Relaxed crystal structures

CaNi2Ga3 (Cmcm), relaxed in r2SCAN:
{"group": "Cmcm", "cell": {"a": 9.785, "b": 7.78, "c": 5.092}, "sites": [["Ca", "4c", 0, 0.1585, 0.25], ["Ni", "8e", 0.2921, 0, 0], ["Ga", "4c", 0, 0.5557, 0.25], ["Ga", "8g", 0.1903, 0.7785, 0.25]]}

Ca2Ni3Ga (R-3m), relaxed in r2SCAN:
{"group": "R-3m", "cell": {"a": 5.26, "c": 12.07}, "sites": [["Ca", "6c", 0, 0, 0.375], ["Ni", "9d", 0.5, 0, 0.5], ["Ga", "3a", 0, 0, 0]]}

Ca6Ni7 (R-3m), relaxed in r2SCAN:
{"group": "R-3m", "cell": {"a": 5.477, "c": 28.258}, "sites": [["Ni", "3a", 0, 0, 0], ["Ni", "18h", 0.8136, 0.1864, 0.2595], ["Ca", "6c", 0, 0, 0.172], ["Ca", "6c", 0, 0, 0.3333], ["Ca", "6c", 0, 0, 0.4374]]}

Ca3Ni5Ga (I212121), relaxed in r2SCAN:
{"group": "I2_12_12_1", "cell": {"a": 5.023, "b": 15.533, "c": 7.229}, "sites": [["Ca", "4c", 0, 0.25, 0.1297], ["Ca", "8d", 0.508, 0.4133, 0.6221], ["Ga", "4b", 0.25, 0.4173, 0], ["Ni", "4b", 0.25, 0.0817, 0], ["Ni", "4b", 0.25, 0.7502, 0], ["Ni", "4a", 0.5066, 0, 0.25], ["Ni", "8d", 0.4946, 0.3306, 0.2507]]}

Ca2Ni3Ga (C2/m), relaxed in r2SCAN:
{"group": "C2/m", "cell": {"a": 8.773, "b": 15.749, "c": 5.04, "beta": 123.85}, "sites": [["Ca", "4i", 0.6244, 0, 0.8859], ["Ca", "8j", 0.1248, 0.1667, 0.869], ["Ga", "2a", 0, 0, 0], ["Ga", "4h", 0, 0.3337, 0.5], ["Ni", "2c", 0, 0, 0.5], ["Ni", "4g", 0, 0.334, 0], ["Ni", "4f", 0.25, 0.25, 0.5], ["Ni", "8j", 0.7507, 0.0831, 0.5089]]}

Ca3Ni5Ga (Imma), relaxed in r2SCAN:
{"group": "Imma", "cell": {"a": 5.136, "b": 15.507, "c": 7.1}, "sites": [["Ca", "4e", 0, 0.25, 0.8613], ["Ca", "8h", 0, 0.5787, 0.8782], ["Ga", "4c", 0.25, 0.25, 0.25], ["Ni", "8g", 0.25, 0.5843, 0.25], ["Ni", "8h", 0, 0.3389, 0.4996], ["Ni", "4b", 0, 0, 0.5]]}

Ca3Ni5Ga (P-1), no spin, relaxed in r2SCAN:
{"group": "P-1", "cell": {"a": 5.124, "b": 7.186, "c": 8.806, "alpha": 66.56, "beta": 72.53, "gamma": 88.66}, "sites": [["Ca", "2i", 0.0863, 0.9718, 0.3334], ["Ca", "2i", 0.7441, 0.6168, 1.0005], ["Ca", "2i", 0.4212, 0.2856, 0.6664], ["Ga", "1a", 0, 0, 0], ["Ga", "1g", 0, 0.5, 0.5], ["Ni", "1d", 0.5, 0, 0], ["Ni", "1f", 0.5, 0, 0.5], ["Ni", "2i", 0.1763, 0.6663, 0.664], ["Ni", "2i", 0.6602, 0.6664, 0.6644], ["Ni", "2i", 0.1596, 0.6704, 0.1704], ["Ni", "2i", 0.6695, 0.1698, 0.1699]]}

Ca3Ni5Ga (P-1), relaxed in r2SCAN:
{"group": "P-1", "cell": {"a": 5.124, "b": 7.186, "c": 8.806, "alpha": 66.56, "beta": 72.54, "gamma": 88.66}, "sites": [["Ca", "2i", 0.0863, 0.9718, 0.3335], ["Ca", "2i", 0.7441, 0.6169, 0.0005], ["Ca", "2i", 0.4212, 0.2856, 0.6665], ["Ga", "1a", 0, 0, 0], ["Ga", "1g", 0, 0.5, 0.5], ["Ni", "1d", 0.5, 0, 0], ["Ni", "1f", 0.5, 0, 0.5], ["Ni", "2i", 0.1764, 0.6664, 0.664], ["Ni", "2i", 0.6601, 0.6664, 0.6644], ["Ni", "2i", 0.1596, 0.6704, 0.1704], ["Ni", "2i", 0.6695, 0.1698, 0.1699]]}

Ca3Ni5Ga (Imma), relaxed in r2SCAN:
{"group": "Imma", "cell": {"a": 5.176, "b": 15.089, "c": 7.22}, "sites": [["Ca", "4e", 0, 0.25, 0.8675], ["Ca", "8h", 0, 0.5897, 0.8788], ["Ni", "4c", 0.25, 0.25, 0.25], ["Ni", "8g", 0.25, 0.5795, 0.25], ["Ni", "8h", 0, 0.3317, 0.4982], ["Ga", "4b", 0, 0, 0.5]]}

Ca3Ni5Ga (C2/c), relaxed in r2SCAN:
{"group": "C2/c", "cell": {"a": 7.229, "b": 7.222, "c": 11.522, "beta": 110.26}, "sites": [["Ca", "4e", 0, 0.8585, 0.25], ["Ca", "8f", 0.667, 0.117, 0.0873], ["Ga", "4a", 0, 0, 0], ["Ni", "4c", 0.25, 0.25, 0], ["Ni", "8f", 0.3347, -0.0128, 0.1674], ["Ni", "8f", 0.5773, 0.7449, 0.1671]]}
